Relaxed surfaces of FeSb (P63/mmc)

Miller indices refer to the conventional cell with roughly a = 4.0 Å, c = 5.1 Å. A slab's termination, or an adsorbate's site, needn't be the most stable one. Unless it was free, the lattice is the bulk crystal's, which may come from another functional.

A (11-22) slab (32 Fe and 32 Sb atoms), relaxed in r2SCAN with the first 24 atoms held:
64
Lattice="7.1517 0 0 0 13.0283 0 0 0 26.2038" pbc="T T F"
Fe 3.576 1.786 11.138
Fe 0 4.999 11.082
Fe 3.576 8.3 11.138
Fe 0 11.513 11.082
Sb 1.206 0.757 11.895
Sb 2.37 4.025 11.91
Sb 1.206 7.271 11.895
Sb 2.37 10.54 11.91
Fe 0 2.997 12.667
Fe 3.576 6.298 12.723
Fe 0 9.511 12.667
Fe 3.576 12.812 12.723
Sb 4.782 2.023 13.495
Sb 5.946 5.269 13.481
Sb 4.782 8.538 13.495
Sb 5.946 11.783 13.481
Fe 0 0.995 14.252
Fe 3.576 4.296 14.308
Fe 0 7.509 14.252
Fe 3.576 10.81 14.308
Sb 2.37 0.022 15.08
Sb 1.206 3.267 15.066
Sb 2.37 6.536 15.08
Sb 1.206 9.781 15.066
Sb 5.95 0.305 7.204
Sb 4.818 3.673 7.211
Sb 5.95 6.82 7.204
Sb 4.818 10.188 7.211
Fe 7.086 2.53 8.054
Fe 3.647 5.858 8.067
Fe 7.086 9.044 8.054
Fe 3.647 12.372 8.067
Sb 2.412 1.599 8.56
Sb 1.17 4.856 8.577
Sb 2.412 8.113 8.56
Sb 1.17 11.37 8.577
Fe 0.012 0.53 9.535
Fe 3.583 3.804 9.542
Fe 0.012 7.044 9.535
Fe 3.583 10.318 9.542
Sb 5.918 2.782 10.351
Sb 4.802 6.057 10.363
Sb 5.918 9.296 10.351
Sb 4.802 12.571 10.363
Fe 0.063 5.523 15.909
Fe 0.063 12.037 15.909
Fe 3.571 2.343 16.003
Fe 3.571 8.857 16.003
Sb 5.816 1.181 16.783
Sb 5.816 7.695 16.783
Fe 1.131 1.413 16.938
Sb 4.955 4.502 16.909
Fe 1.131 7.927 16.938
Sb 4.955 11.016 16.909
Fe 2.395 4.647 16.981
Fe 2.395 11.161 16.981
Fe 3.457 0.314 17.507
Fe 3.457 6.828 17.507
Fe 0.261 3.636 17.562
Fe 0.261 10.15 17.562
Sb 2.632 2.589 18.69
Sb 1.08 6.026 18.714
Sb 2.632 9.103 18.69
Sb 1.08 12.541 18.714
